Relaxed point defects in Ho2TeSiO4 (Pbcm)

Each is one defect in a periodic cell, named by the atoms that it adds and removes. Nearby atoms may have rearranged, and its site needn't be the most stable one. Unless it was free, the lattice is the bulk crystal's, which may come from another functional.

Si in place of one Ho atom (Ho31O64Si17Te16, charge +1), relaxed in r2SCAN:
128
Lattice="0 6.9335 -10.9916 0 6.9335 10.9916 12.1403 6.9335 0" pbc="T T T"
Si 1.233 7.314 -8.666
Te 2.439 9.664 -8.254
Te 9.339 12.48 -8.26
Ho 5.347 10.599 -8.243
O 5.752 8.791 -6.826
O 6.353 12.178 -6.784
O 0.367 5.061 -6.674
O 11.745 15.864 -6.68
O 7.738 14.326 -5.86
O 4.356 10.868 -5.844
O 1.715 7.43 -5.73
O 10.384 10.885 -5.674
Ho 2.308 5.246 -5.504
Si 0.683 8.656 -5.506
Si 6.746 8.704 -5.507
Si 5.344 12.113 -5.486
Si 11.43 12.108 -5.463
Ho 3.677 8.679 -5.423
Ho 9.817 15.694 -5.418
Ho 8.41 12.211 -5.293
O 4.415 6.468 -5.161
O 7.728 9.949 -5.153
O 10.472 13.411 -5.222
O 1.664 9.918 -5.102
O 5.735 8.599 -4.204
O 6.354 12.039 -4.174
O 11.833 15.493 -4.16
O 0.287 5.14 -4.131
Ho 0.684 3.274 -2.783
Te 3.601 4.132 -2.791
Ho 5.383 6.719 -2.774
Te 8.526 7.583 -2.755
Ho 0.68 10.18 -2.806
Te 3.599 11.07 -2.755
Te 8.525 14.516 -2.755
Te 2.494 7.598 -2.707
Ho 6.701 10.182 -2.717
Te 9.634 11.06 -2.674
Ho 5.384 13.648 -2.745
Ho 11.493 13.667 -2.729
O 11.822 8.593 -1.375
O 0.303 12.053 -1.404
O 0.299 5.096 -1.28
O 6.365 5.106 -1.34
O 5.747 8.561 -1.297
O 6.382 12.063 -1.299
O 5.738 15.542 -1.3
O 11.836 15.549 -1.328
O 1.7 2.984 -0.415
O 4.394 6.439 -0.361
O 1.716 9.903 -0.382
O 10.499 13.457 -0.386
O 7.744 16.889 -0.359
O 10.503 6.484 -0.307
O 7.699 9.934 -0.341
O 4.403 13.397 -0.344
Ho 8.421 5.288 -0.231
Si 0.646 1.804 -0.052
Ho 2.338 5.229 -0.063
Ho 9.783 8.782 -0.109
Ho 2.345 12.087 -0.092
Ho 8.407 12.225 -0.055
Ho 3.726 15.651 -0.073
Ho 9.815 15.671 -0.084
Si 11.447 19.035 -0.076
Si 5.361 5.176 -0.024
Si 0.717 8.669 -0.03
Ho 3.726 8.658 -0.035
Si 6.763 8.651 0.008
Si 5.369 12.133 0.005
Si 11.417 12.174 0.015
Si 6.761 15.647 -0.005
O 10.401 17.821 0.163
O 4.369 3.932 0.313
O 1.667 7.403 0.344
O 7.748 7.4 0.342
O 4.406 10.87 0.347
O 10.346 11.007 0.386
O 1.593 14.391 0.437
O 7.721 14.395 0.372
O 0.4 11.996 1.132
O 11.738 8.97 1.156
O 6.363 5.24 1.276
O 0.301 5.29 1.303
O 5.735 8.713 1.299
O 6.4 12.208 1.298
O 5.759 15.735 1.309
O 11.853 15.707 1.266
Te 3.535 6.135 2.734
Ho 0.657 7.118 2.723
Ho 6.643 7.062 2.747
Te 8.635 9.462 2.739
Ho 5.45 10.547 2.746
Te 3.581 13.14 2.734
Te 9.59 13.366 2.737
Ho 6.625 14.045 2.735
Te 8.846 16.613 2.738
Ho 11.816 17.547 2.735
Te 2.571 9.606 2.753
Ho 11.468 10.547 2.765
O 0.304 5.305 4.17
O 5.728 8.713 4.187
O 6.389 12.223 4.171
O 11.857 15.7 4.203
O 4.412 10.878 5.1
O 10.363 11.004 5.076
O 7.718 14.392 5.11
O 1.685 7.407 5.18
Ho 2.331 5.216 5.522
Si 6.765 8.648 5.472
Si 0.712 8.667 5.505
Si 5.368 12.135 5.476
Ho 8.406 12.213 5.517
Si 11.419 12.182 5.458
Ho 3.718 8.691 5.552
Ho 9.803 15.669 5.558
O 7.703 9.93 5.818
O 4.382 6.446 5.853
O 1.691 9.909 5.89
O 10.489 13.454 5.861
O 0.299 5.115 6.752
O 5.749 8.561 6.781
O 6.391 12.058 6.772
O 11.825 15.538 6.8
Te 9.643 11.058 8.144
Ho 6.708 10.186 8.188
Ho 11.482 13.661 8.194
Te 2.47 7.585 8.288
